Relaxed surfaces of In3Nb2O4 (P-3m1)

Miller indices refer to the conventional cell with roughly a = 3.0 Å, c = 17.1 Å. A slab's termination, or an adsorbate's site, needn't be the most stable one. Unless it was free, the lattice is the bulk crystal's, which may come from another functional.

A (0001) slab (3 In, 2 Nb and 4 O atoms), relaxed in r2SCAN+rVV10:
9
Lattice="2.9859 0 0 -1.4929 2.5859 0 0 0 28.8908" pbc="T T F"
In 0 0 7.393
O 0 0 9.627
Nb 1.493 0.862 10.892
O 0 0 12.144
In 0 0 14.445
O 0 0 16.747
Nb 0 1.724 17.999
O 0 0 19.263
In 0 0 21.498

A (10-10) slab (12 In, 8 Nb and 16 O atoms), relaxed in r2SCAN+rVV10:
36
Lattice="2.9859 0 0 0 17.1394 0 0 0 24.2615" pbc="T T F"
In 1.493 6.639 7.368
Nb 0 13.367 7.834
In 1.493 17.12 7.93
O 1.493 4.621 8.145
O 1.493 2.147 8.273
In 1.493 9.776 8.327
O 1.493 14.624 8.499
O 1.493 12.11 8.566
Nb 0 3.406 8.902
In 0 6.953 10.24
Nb 1.493 13.456 10.277
O 0 4.752 10.543
O 0 2.277 10.682
In 0 17.086 10.752
O 0 14.733 11.038
In 0 10.008 11.205
O 0 12.238 11.168
Nb 1.493 3.553 11.458
Nb 0 13.586 12.803
O 1.493 4.901 13.093
In 1.493 7.132 13.057
O 1.493 2.406 13.223
In 1.493 0.053 13.509
O 1.493 14.862 13.579
O 1.493 12.387 13.719
Nb 0 3.684 13.984
In 1.493 10.186 14.022
Nb 1.493 13.733 15.36
O 0 5.029 15.695
O 0 2.515 15.762
In 0 7.364 15.934
O 0 14.993 15.989
O 0 12.518 16.116
In 0 0.019 16.331
Nb 1.493 3.773 16.427
In 0 10.5 16.894

A (11-20) slab (21 In, 14 Nb and 28 O atoms), relaxed in r2SCAN+rVV10:
63
Lattice="5.1717 0 0 0 17.1394 0 0 0 23.7377" pbc="T T F"
In 4.562 7.056 6.891
In 0.61 10.083 6.891
In 0 0 7.061
O 5.067 2.357 7.585
Nb 1.31 3.607 7.606
O 5.073 4.916 7.587
O 0.098 12.223 7.587
Nb 3.862 13.532 7.606
O 0.105 14.782 7.585
In 2.586 0 8.579
In 2.057 7.108 8.565
In 3.114 10.031 8.565
O 2.395 2.4 8.887
Nb 4.085 3.617 8.947
O 2.384 4.86 8.902
O 2.788 12.279 8.902
Nb 1.086 13.522 8.947
O 2.776 14.739 8.887
In 4.703 7.098 10.247
In 0.469 10.041 10.247
In 0 0 10.286
O 4.948 2.379 10.395
Nb 1.516 3.611 10.42
O 4.941 4.867 10.406
O 0.231 12.272 10.406
Nb 3.656 13.528 10.42
O 0.224 14.76 10.395
In 2.586 0 11.869
O 2.364 2.368 11.869
Nb 4.084 3.61 11.869
O 2.362 4.874 11.869
In 2.125 7.102 11.869
In 3.047 10.037 11.869
O 2.81 12.266 11.869
Nb 1.088 13.53 11.869
O 2.807 14.771 11.869
O 4.948 2.379 13.342
Nb 1.516 3.611 13.318
O 4.941 4.867 13.332
O 0.231 12.272 13.332
Nb 3.656 13.528 13.318
O 0.224 14.76 13.342
In 0 0 13.452
In 4.703 7.098 13.491
In 0.469 10.041 13.491
Nb 4.085 3.617 14.79
O 2.384 4.86 14.835
O 2.788 12.279 14.835
Nb 1.086 13.522 14.79
O 2.395 2.4 14.85
O 2.776 14.739 14.85
In 2.586 0 15.159
In 2.057 7.108 15.172
In 3.114 10.031 15.172
Nb 1.31 3.607 16.132
Nb 3.862 13.532 16.132
O 5.067 2.357 16.153
O 5.073 4.916 16.15
O 0.098 12.223 16.15
O 0.105 14.782 16.153
In 0 0 16.676
In 4.562 7.056 16.847
In 0.61 10.083 16.847

A (21-30) slab (33 In, 22 Nb and 44 O atoms), relaxed in r2SCAN+rVV10:
99
Lattice="7.8999 0 0 0 17.1394 0 0 0 25.2052" pbc="T T F"
In 2.287 6.746 6.656
In 2.274 16.626 7.281
O 2.267 4.525 7.595
In 7.361 6.662 7.715
O 2.254 1.997 7.778
Nb 3.63 3.241 7.901
In 2.269 9.711 7.901
Nb 0.616 13.182 7.983
O 2.078 14.445 8.126
O 2.077 11.904 8.305
In 7.385 16.99 8.445
O 7.39 4.592 8.55
O 7.378 2.096 8.712
In 4.586 6.862 8.684
Nb 1.034 3.339 8.842
Nb 5.743 13.241 8.85
In 7.275 9.65 8.939
O 7.33 14.486 9.029
O 4.562 4.588 9.198
O 7.316 11.99 9.202
In 4.563 16.883 9.336
O 4.56 2.175 9.366
Nb 2.801 13.302 9.694
Nb 6.266 3.411 9.771
In 1.734 6.925 9.905
O 4.511 14.553 9.853
In 4.498 9.798 10.01
O 4.502 12.071 10.041
O 1.718 4.696 10.314
O 1.717 2.231 10.491
In 1.728 16.973 10.515
Nb 3.41 3.479 10.718
Nb 7.894 13.376 10.719
O 1.709 14.624 10.897
In 6.773 6.999 10.958
In 1.648 9.907 11.123
O 1.708 12.152 11.088
O 6.774 4.773 11.266
O 6.767 2.299 11.44
Nb 5.056 13.448 11.626
In 6.745 17.058 11.597
Nb 0.583 3.547 11.677
O 6.747 14.717 11.852
In 3.985 7.102 11.973
O 6.743 12.21 12.046
O 3.954 4.855 12.197
In 6.71 9.974 12.172
O 3.947 2.356 12.385
In 3.95 0 12.603
Nb 5.632 3.62 12.618
Nb 2.268 13.519 12.587
O 3.953 14.784 12.821
In 1.19 7.166 13.034
O 3.946 12.285 13.008
O 1.157 4.929 13.159
In 3.915 10.037 13.233
O 1.153 2.422 13.354
Nb 7.317 13.592 13.529
In 1.155 0.082 13.608
Nb 2.844 3.691 13.579
O 1.133 14.84 13.766
O 1.126 12.367 13.939
O 6.192 4.987 14.117
In 6.252 7.232 14.082
In 1.127 10.14 14.247
O 6.191 2.515 14.308
Nb 0.006 3.764 14.487
Nb 4.49 13.66 14.487
In 6.172 0.166 14.69
O 6.183 14.908 14.714
O 6.182 12.443 14.891
O 3.398 5.068 15.164
In 3.402 7.342 15.196
In 6.166 10.215 15.3
O 3.389 2.587 15.352
Nb 1.634 13.728 15.434
Nb 5.099 3.838 15.511
O 3.34 14.965 15.839
In 3.337 0.256 15.87
O 0.584 5.149 16.003
O 3.338 12.551 16.007
O 0.57 2.654 16.176
In 0.625 7.489 16.266
Nb 2.157 3.899 16.356
Nb 6.865 13.8 16.363
In 3.314 10.277 16.522
O 0.522 15.044 16.493
O 0.51 12.547 16.656
In 0.514 0.15 16.76
O 5.822 5.235 16.901
O 5.822 2.694 17.079
Nb 7.284 3.957 17.222
In 5.631 7.429 17.305
Nb 4.27 13.899 17.304
O 5.646 15.142 17.427
In 0.539 10.477 17.491
O 5.633 12.614 17.61
In 5.626 0.513 17.925
In 5.613 10.393 18.549

A (11-22) slab (24 In, 16 Nb and 32 O atoms), relaxed in r2SCAN+rVV10 with the first 28 atoms held:
72
Lattice="5.1717 0 0 0 17.3975 0 0 0 26.2864" pbc="T T F"
Nb 3.448 12.861 10.931
O 0 14.091 11.145
In 2.586 6.182 11.283
In 0 16.373 11.542
In 2.586 9.166 11.802
O 0 1.257 11.94
Nb 1.724 2.487 12.154
O 2.586 11.36 12.185
O 0 3.731 12.371
Nb 0.862 12.605 12.401
O 2.586 13.834 12.616
In 0 5.926 12.753
In 2.586 16.116 13.013
In 0 8.909 13.273
O 2.586 1.001 13.411
Nb 4.31 2.231 13.625
O 0 11.104 13.655
O 2.586 3.475 13.842
Nb 3.448 12.348 13.872
O 0 13.578 14.087
In 2.586 5.67 14.224
In 0 15.86 14.484
In 2.586 8.653 14.744
O 0 0.745 14.882
Nb 1.724 1.974 15.096
O 2.586 10.847 15.126
O 0 3.219 15.313
Nb 0.862 12.092 15.343
In 5.171 9.909 6.962
O 2.679 1.862 7.803
Nb 4.082 3.055 7.93
In 2.592 6.611 8.031
O 5.069 11.996 7.969
O 2.675 4.379 8.124
Nb 3.641 13.269 8.161
In 0.067 16.839 8.163
O 5.066 14.504 8.341
In 2.581 9.665 8.537
O 0.024 1.77 9.049
Nb 1.721 2.939 9.3
O 2.562 11.854 9.252
O 0.024 4.173 9.361
In 0.007 6.45 9.424
Nb 0.871 13.074 9.509
O 2.571 14.28 9.612
In 2.622 16.694 9.797
In 5.163 9.436 10.171
O 2.596 1.512 10.535
Nb 4.327 2.73 10.747
O 0.009 11.617 10.743
O 2.585 3.965 10.915
O 2.604 13.307 15.541
In 0.005 5.382 15.869
In 2.58 15.548 16.059
O 2.594 0.522 16.385
Nb 4.299 1.736 16.532
In 5.171 8.346 16.577
O 5.155 10.623 16.619
O 2.606 2.95 16.785
Nb 3.467 11.861 16.792
O 5.161 13.066 17.006
In 2.585 5.146 17.518
O 0.1 0.276 17.671
In 5.17 15.409 17.669
Nb 1.545 1.516 17.865
O 2.479 10.397 17.949
In 2.591 8.191 17.966
O 0.11 2.779 18.093
Nb 1.031 11.677 18.106
O 2.467 12.929 18.361
In 5.166 4.861 19.071
In 2.597 15.036 19.197

A (11-22) slab (24 In, 16 Nb and 32 O atoms), relaxed in r2SCAN+rVV10 with the first 28 atoms held:
72
Lattice="5.1717 0 0 0 17.3975 0 0 0 27.4973" pbc="T T F"
In 0 16.373 11.542
In 2.586 9.166 11.802
O 0 1.257 11.94
Nb 1.724 2.487 12.154
O 2.586 11.36 12.185
O 0 3.731 12.371
Nb 0.862 12.605 12.401
O 2.586 13.834 12.616
In 0 5.926 12.753
In 2.586 16.116 13.013
In 0 8.909 13.273
O 2.586 1.001 13.411
Nb 4.31 2.231 13.625
O 0 11.104 13.655
O 2.586 3.475 13.842
Nb 3.448 12.348 13.872
O 0 13.578 14.087
In 2.586 5.67 14.224
In 0 15.86 14.484
In 2.586 8.653 14.744
O 0 0.745 14.882
Nb 1.724 1.974 15.096
O 2.586 10.847 15.126
O 0 3.219 15.313
Nb 0.862 12.092 15.343
O 2.586 13.322 15.557
In 0 5.413 15.695
In 2.586 15.604 15.955
In 5.16 9.841 7.005
O 5.063 11.954 7.991
Nb 3.646 13.232 8.188
In 5.169 16.904 8.244
O 5.056 14.476 8.367
In 2.572 9.576 8.578
O 0.122 1.722 9.17
O 2.557 11.82 9.269
Nb 1.549 2.943 9.393
In 5.155 6.421 9.428
Nb 0.862 13.036 9.524
O 0.107 4.222 9.588
O 2.56 14.246 9.625
In 2.585 16.623 9.839
In 5.164 9.425 10.188
O 2.603 1.54 10.47
Nb 4.302 2.732 10.723
O 0 11.596 10.77
O 2.609 3.972 10.886
In 2.579 6.247 10.976
Nb 3.432 12.825 10.983
O 0.002 14.045 11.143
O 2.584 0.534 16.354
Nb 4.326 1.754 16.515
In 0.007 8.332 16.521
O 5.149 10.607 16.611
O 2.586 2.983 16.727
Nb 3.456 11.847 16.774
O 5.154 13.039 17.028
In 2.594 5.154 17.309
In 0.001 15.353 17.659
O 0.026 0.333 17.873
O 2.479 10.357 17.909
Nb 1.724 1.543 17.973
In 2.603 8.158 18.069
Nb 1.037 11.636 18.105
O 0.029 2.759 18.228
O 2.464 12.857 18.327
In 0.014 5.003 18.919
O 2.701 0.103 19.13
Nb 4.112 1.347 19.31
In 2.588 15.073 19.253
O 2.694 2.625 19.506
In 2.598 4.738 20.492

A (11-21) slab (21 In, 14 Nb and 28 O atoms), relaxed in r2SCAN+rVV10 with the first 24 atoms held:
63
Lattice="5.1717 0 0 2.5859 17.2043 0 0 0 24.9902" pbc="T T F"
O 5.172 2.048 10.566
Nb 1.724 3.292 10.674
O 5.172 4.551 10.784
In 5.172 6.77 10.977
In 5.172 9.787 11.24
O 5.172 12.006 11.433
Nb 3.448 13.264 11.543
O 5.172 14.508 11.651
In 5.172 16.816 11.852
O 2.586 1.919 12.053
Nb 4.31 3.163 12.161
O 2.586 4.421 12.271
In 2.586 6.64 12.464
In 2.586 9.657 12.727
O 2.586 11.876 12.92
Nb 6.034 13.135 13.03
O 2.586 14.378 13.138
In 2.586 16.686 13.339
O 5.172 1.789 13.54
Nb 1.724 3.033 13.649
O 5.172 4.292 13.758
In 5.172 6.511 13.952
In 5.172 9.528 14.214
O 5.172 11.747 14.408
In 5.164 0.001 7.154
In 5.136 6.962 7.628
O 5.285 2.188 7.738
Nb 1.545 3.46 7.884
O 5.281 4.745 7.938
In 5.215 10.125 7.887
O 5.066 12.237 8.625
In 5.177 16.999 8.619
Nb 3.623 13.511 8.748
O 5.077 14.752 8.841
O 2.601 2.179 9.102
In 2.565 6.907 9.131
Nb 4.296 3.389 9.215
O 2.608 4.637 9.271
In 2.612 9.931 9.419
O 2.566 12.154 9.94
Nb 6.044 13.388 10.091
O 2.578 14.607 10.15
In 2.595 16.984 10.296
Nb 3.431 13.004 14.459
O 5.157 14.233 14.563
O 2.599 1.716 15.058
Nb 4.3 2.925 15.087
In 5.136 16.508 15.137
O 2.612 4.166 15.238
In 2.592 6.393 15.763
Nb 6.033 12.919 15.915
O 2.559 11.687 15.957
In 2.575 9.415 16.095
O 2.556 14.1 16.074
O 5.278 1.591 16.363
Nb 1.542 2.827 16.438
O 5.266 4.1 16.537
In 2.528 16.498 16.631
O 5.084 11.59 17.203
In 5.171 6.2 17.302
Nb 3.679 12.913 17.292
O 5.075 14.119 17.319
In 5.163 9.361 17.597

A (11-21) slab (21 In, 14 Nb and 28 O atoms), relaxed in r2SCAN+rVV10 with the first 25 atoms held:
63
Lattice="5.1717 0 0 2.5859 17.2043 0 0 0 24.9284" pbc="T T F"
O 5.172 12.006 10.558
Nb 3.448 13.264 10.668
O 5.172 14.508 10.776
In 5.172 16.816 10.977
O 2.586 1.919 11.178
Nb 4.31 3.163 11.286
O 2.586 4.421 11.396
In 2.586 6.64 11.589
In 2.586 9.657 11.852
O 2.586 11.876 12.045
Nb 6.034 13.135 12.155
O 2.586 14.378 12.263
In 2.586 16.686 12.464
O 5.172 1.789 12.665
Nb 1.724 3.033 12.774
O 5.172 4.292 12.883
In 5.172 6.511 13.076
In 5.172 9.528 13.339
O 5.172 11.747 13.533
Nb 3.448 13.005 13.642
O 5.172 14.249 13.75
In 5.172 16.556 13.952
O 2.586 1.66 14.153
Nb 4.31 2.903 14.261
O 2.586 4.162 14.37
In 5.172 10.047 7.013
In 5.173 17.101 7.731
O 5.078 12.2 7.763
Nb 3.645 13.482 7.874
O 5.064 14.727 7.957
O 2.709 2.177 8.358
In 2.578 6.896 8.417
Nb 4.141 3.404 8.502
In 2.583 9.923 8.453
O 2.705 4.71 8.576
O 2.562 12.146 9.073
Nb 6.045 13.379 9.224
In 2.588 16.963 9.211
O 2.572 14.591 9.257
O 5.19 2.088 9.697
Nb 1.716 3.298 9.833
O 5.201 4.545 9.92
In 5.172 6.799 9.894
In 5.163 9.816 10.204
In 2.595 6.352 14.724
In 2.586 9.368 15.034
O 2.557 11.623 15.008
Nb 6.042 12.87 15.095
O 2.568 14.08 15.232
O 5.185 1.577 15.671
Nb 1.713 2.789 15.705
In 2.584 16.409 15.717
O 5.195 4.022 15.855
O 5.052 11.458 16.352
Nb 3.617 12.763 16.426
In 5.175 6.245 16.475
In 5.179 9.272 16.511
O 5.048 13.991 16.57
O 2.693 1.441 16.971
Nb 4.113 2.686 17.054
O 2.68 3.968 17.165
In 5.17 16.271 17.198
In 2.585 6.121 17.915
